Relaxed structures from a DFT study of Sn on Ga's site next to interstitial F in GaN (P63mc)

They can include metastable forms, forms that only their symmetry keeps from distorting, and reference structures, such as a clean host or a free molecule. Many lattices were held, and may come from another functional. Learned potentials proposed many of the starting structures, and made any amorphous part.

A supercell with the defect (1 F, 77 Ga, 78 N and 1 Sn atoms), relaxed in r2SCAN:
157
Lattice="11.1438 -2.7574 5.1846 -1.592 -8.2721 10.3692 6.3679 -5.5148 -10.3692" pbc="T T T"
N 7.955 -6.423 -8.426
Ga 6.365 -7.343 -7.778
N 12.711 -7.359 -5.827
N 6.365 -7.342 -5.828
N 9.542 -7.341 -5.831
N 4.754 -4.605 -5.779
Ga 6.374 -9.182 -5.199
Ga 9.553 -9.179 -5.195
Ga 4.773 -6.442 -5.166
Ga 7.956 -6.429 -5.179
Ga 11.129 -6.438 -5.172
N 6.38 -9.179 -3.253
N 9.567 -9.175 -3.254
N 12.733 -9.189 -3.23
N 15.903 -9.201 -3.231
N 4.776 -6.436 -3.22
N 7.957 -6.428 -3.23
N 11.135 -6.431 -3.225
N 3.181 -3.677 -3.22
N 6.364 -3.674 -3.229
Ga 4.77 -10.071 -2.655
Ga 7.979 -10.095 -2.615
Ga 11.14 -10.103 -2.589
Ga 14.315 -10.117 -2.586
Ga 12.715 -7.353 -2.584
Ga 6.371 -7.349 -2.587
Ga 9.545 -7.348 -2.588
Ga 4.776 -4.595 -2.591
Ga 7.958 -4.59 -2.594
Ga 15.849 -7.388 -2.528
N 6.433 -12.971 -0.727
N 8.033 -10.065 -0.699
N 4.717 -9.993 -0.725
N 11.164 -10.105 -0.637
N 14.329 -10.103 -0.639
N 3.17 -7.317 -0.64
N 6.372 -7.33 -0.639
N 9.558 -7.331 -0.637
N 12.733 -7.346 -0.634
N 4.781 -4.594 -0.639
N 7.961 -4.587 -0.642
N 11.146 -4.59 -0.647
N 3.204 -1.856 -0.642
Sn 4.764 -11.95 -0.015
Ga 7.998 -11.926 0.021
Ga 11.152 -11.943 0.005
Ga 14.32 -11.942 -0.017
Ga 6.406 -9.164 0.021
Ga 9.577 -9.172 -0.008
Ga 12.742 -9.184 0.006
Ga 4.78 -6.427 0.006
Ga 7.963 -6.422 0.005
Ga 11.144 -6.424 0.003
Ga 14.316 -6.428 0.019
Ga 3.192 -3.685 -0.002
Ga 6.37 -3.673 -0.002
Ga 1.611 -0.97 -0.011
F 6.389 -11.013 0.795
N 14.315 -11.929 1.927
N 3.185 -9.186 1.946
N 3.179 -3.663 1.95
N 9.555 -3.677 1.941
N 9.563 -14.716 1.956
N 8.059 -11.996 2.029
N 11.166 -11.946 1.958
N 9.554 -9.186 1.951
N 12.732 -9.182 1.957
N 6.373 -9.074 2.029
N 1.59 -6.426 1.954
N 4.767 -6.407 1.957
N 7.968 -6.411 1.957
N 11.14 -6.431 1.956
N 6.371 -3.675 1.951
N 4.682 -11.995 2.085
Ga 6.399 -12.861 2.617
Ga 9.607 -12.89 2.633
Ga 12.746 -12.861 2.588
Ga 4.79 -10.074 2.619
Ga 7.958 -10.107 2.599
Ga 11.14 -10.107 2.593
Ga 14.321 -10.099 2.592
Ga 9.546 -7.35 2.592
Ga 3.186 -7.343 2.589
Ga 6.367 -7.285 2.634
Ga 12.73 -7.347 2.598
Ga 1.591 -4.586 2.586
Ga 4.769 -4.578 2.59
Ga 7.963 -4.586 2.59
Ga 11.144 -4.595 2.585
Ga 3.183 -1.826 2.587
Ga 6.367 -1.844 2.588
N 14.222 -15.679 4.503
N 12.726 -12.867 4.547
N 1.6 -10.112 4.543
N 11.141 -10.105 4.549
N 9.545 -7.352 4.549
N 3.185 -7.35 4.541
N 12.73 -7.341 4.549
N 1.595 -4.587 4.535
N 4.77 -4.589 4.541
N 7.943 -4.605 4.544
N 11.132 -4.6 4.543
N 6.368 -12.863 4.564
N 9.567 -12.874 4.582
N 4.774 -10.104 4.565
N 7.959 -10.105 4.559
N 6.36 -7.33 4.581
Ga 12.675 -14.699 5.194
Ga 4.769 -11.948 5.187
Ga 7.966 -11.945 5.187
Ga 11.142 -11.939 5.2
Ga 14.291 -11.899 5.176
Ga 3.183 -9.183 5.191
Ga 6.369 -9.18 5.187
Ga 9.548 -9.189 5.19
Ga 12.724 -9.174 5.186
Ga 1.597 -6.424 5.17
Ga 4.766 -6.422 5.195
Ga 7.956 -6.436 5.198
Ga 11.135 -6.438 5.186
Ga 6.357 -3.68 5.189
Ga 9.526 -3.721 5.192
N 12.712 -14.708 7.141
N 7.96 -11.943 7.142
N 11.15 -11.943 7.149
N 3.182 -9.185 7.141
N 6.365 -9.189 7.142
N 9.552 -9.186 7.143
N 1.602 -6.425 7.117
N 4.771 -6.425 7.143
N 7.958 -6.435 7.147
N 11.14 -6.426 7.138
Ga 0.023 -7.375 7.712
Ga 9.55 -12.864 7.772
Ga 12.742 -12.866 7.779
Ga 1.597 -10.112 7.776
Ga 4.774 -10.108 7.776
Ga 7.958 -10.105 7.775
Ga 11.144 -10.103 7.778
Ga 6.36 -7.351 7.774
Ga 3.184 -7.346 7.781
Ga 9.552 -7.349 7.779
N 4.777 -10.109 9.728
N 7.961 -10.104 9.732
N 11.145 -10.105 9.732
N 3.203 -7.356 9.729
N 6.368 -7.35 9.723
N 9.553 -7.347 9.732
Ga 11.147 -11.954 10.349
Ga 7.962 -11.948 10.356
Ga 3.19 -9.187 10.374
Ga 6.362 -9.184 10.358
Ga 9.552 -9.186 10.363
N 11.146 -11.971 12.294
N 6.36 -9.183 12.313
N 9.551 -9.186 12.33
Ga 7.94 -10.116 12.908
